Relaxed structures from a DFT study of Cu at the (21-31) twin boundary in hcp Ru

They can include metastable forms and reference structures, such as a clean host or a free molecule. Learned potentials proposed many of the starting structures, and made any amorphous part.

A bicrystal and its third vector (CuRu167), relaxed in r2SCAN:
168
Lattice="8.6692 6.1701 -0.0144 -6.474 6.1701 0.0051 -0.032 -0.0132 24.8314" pbc="T T T"
Ru -2.414 6.279 0.579
Ru 2.635 6.277 0.573
Ru 7.682 6.278 0.575
Ru -1.918 2.559 0.929
Ru 3.131 2.561 0.914
Ru 1.705 8.728 0.915
Ru -0.533 4.718 1.591
Ru 4.514 4.718 1.588
Ru 3.089 10.888 1.592
Ru 0.553 2.306 1.689
Ru -0.874 8.476 1.69
Ru 4.174 8.475 1.69
Ru -3.015 4.412 2.419
Ru 2.031 4.412 2.404
Ru 0.606 10.582 2.403
Ru -4.115 6.792 2.519
Ru 0.932 6.792 2.513
Ru 5.981 6.792 2.513
Ru -0.159 0.362 3.277
Ru -1.585 6.532 3.268
Ru 3.463 6.531 3.263
Ru -1.245 2.756 3.492
Ru 3.803 2.756 3.478
Ru 2.376 8.926 3.478
Ru 1.274 2.463 4.164
Ru -0.152 8.63 4.164
Ru 4.896 8.632 4.162
Ru -4.864 4.867 4.273
Ru 0.184 4.867 4.262
Ru 5.231 4.865 4.255
Ru -2.34 4.575 5.009
Ru 2.708 4.575 4.995
Ru 1.281 10.746 4.995
Ru -3.405 6.973 5.144
Ru 1.643 6.971 5.14
Ru 6.692 6.972 5.14
Ru 0.545 0.512 5.859
Ru -0.883 6.681 5.859
Ru 4.166 6.681 5.858
Ru -0.534 2.93 6.026
Ru -1.962 9.101 6.023
Ru 3.087 9.102 6.021
Ru 1.992 2.618 6.74
Ru 0.568 8.789 6.735
Ru 5.62 8.79 6.739
Ru -4.133 5.04 6.895
Ru 0.913 5.039 6.879
Ru 5.961 5.038 6.875
Ru -1.608 4.752 7.649
Ru 3.435 4.753 7.635
Ru 2.013 10.923 7.633
Ru -2.661 7.147 7.767
Ru 2.388 7.143 7.755
Ru 7.436 7.147 7.759
Ru -5.199 6.855 8.49
Ru -0.145 6.851 8.484
Ru 4.903 6.855 8.478
Ru 0.195 3.103 8.625
Ru -1.239 9.27 8.601
Ru 3.815 9.268 8.597
Ru -2.304 2.801 9.296
Ru 2.736 2.803 9.285
Ru 1.323 8.965 9.272
Ru -3.445 5.182 9.541
Ru 1.605 5.17 9.545
Ru 6.656 5.181 9.527
Ru -0.93 4.901 10.261
Ru 4.126 4.894 10.251
Ru 2.697 11.064 10.255
Ru -0.542 1.106 10.389
Ru -1.963 7.277 10.371
Ru 3.089 7.271 10.36
Ru -4.477 7.068 11.036
Ru 0.581 7.052 11.03
Ru 5.635 7.064 11.031
Ru 0.936 3.234 11.117
Ru -0.481 9.38 11.087
Ru 4.571 9.39 11.082
Ru 3.393 2.927 11.824
Ru 1.977 9.089 11.827
Ru -1.63 2.944 11.888
Ru -2.855 5.434 12.21
Ru 2.216 5.444 12.182
Ru 7.268 5.419 12.181
Ru -5.537 6.035 12.994
Ru -0.508 6.03 12.975
Ru 4.568 6.06 12.963
Ru -1.008 9.785 13.328
Ru 4.043 9.76 13.337
Cu 0.437 3.638 13.433
Ru -0.963 1.414 14.004
Ru -2.365 7.604 13.985
Ru 2.667 7.588 13.985
Ru 2.983 3.829 14.083
Ru -2.058 3.851 14.087
Ru 1.573 10.001 14.093
Ru 1.551 1.729 14.785
Ru 0.098 7.914 14.804
Ru 5.14 7.916 14.819
Ru -3.849 5.527 14.941
Ru 6.267 5.552 14.906
Ru 1.203 5.541 14.953
Ru -1.328 5.779 15.659
Ru 3.733 5.781 15.652
Ru 2.298 11.947 15.668
Ru -0.24 3.394 15.872
Ru -1.68 9.559 15.873
Ru 3.376 9.562 15.89
Ru -2.764 3.684 16.578
Ru 2.284 3.687 16.571
Ru 1.95 7.441 16.646
Ru 0.856 9.855 16.567
Ru -3.098 7.45 16.657
Ru 7.002 7.454 16.653
Ru 0.853 1.571 17.386
Ru -0.581 7.745 17.39
Ru 4.471 7.74 17.4
Ru 0.491 5.344 17.534
Ru 5.538 5.347 17.534
Ru -4.557 5.344 17.553
Ru -2.032 5.639 18.275
Ru 3.017 5.636 18.258
Ru 1.589 11.808 18.261
Ru -0.951 3.218 18.425
Ru 4.093 3.219 18.423
Ru 2.667 9.388 18.429
Ru -3.482 3.53 19.149
Ru 1.563 3.529 19.135
Ru 0.136 9.699 19.135
Ru -3.83 7.28 19.286
Ru 1.219 7.281 19.282
Ru 6.267 7.281 19.282
Ru 0.12 1.396 20.032
Ru -1.307 7.564 20.035
Ru 3.74 7.564 20.036
Ru -5.301 5.173 20.176
Ru -0.253 5.172 20.162
Ru 4.796 5.173 20.154
Ru -2.767 5.466 20.892
Ru 2.282 5.467 20.879
Ru 7.329 5.466 20.876
Ru 3.367 3.05 20.998
Ru -1.68 3.05 21.011
Ru 1.94 9.218 20.997
Ru 0.817 3.345 21.682
Ru -0.609 9.518 21.683
Ru 4.439 9.517 21.683
Ru -4.518 7.135 21.936
Ru 0.529 7.136 21.931
Ru 5.577 7.137 21.931
Ru -0.56 1.252 22.674
Ru -1.988 7.422 22.668
Ru 3.06 7.421 22.663
Ru -0.95 5.034 22.76
Ru 4.097 5.034 22.758
Ru 2.672 11.205 22.763
Ru -3.493 5.262 23.444
Ru 1.554 5.261 23.43
Ru 6.602 5.262 23.425
Ru -2.424 2.929 23.503
Ru 2.623 2.928 23.489
Ru 1.197 9.099 23.49
Ru 0.169 3.226 24.257
Ru -1.256 9.395 24.257
Ru 3.793 9.396 24.258
Ru -5.169 6.869 24.615
Ru -0.119 6.867 24.613
Ru 4.928 6.869 24.611
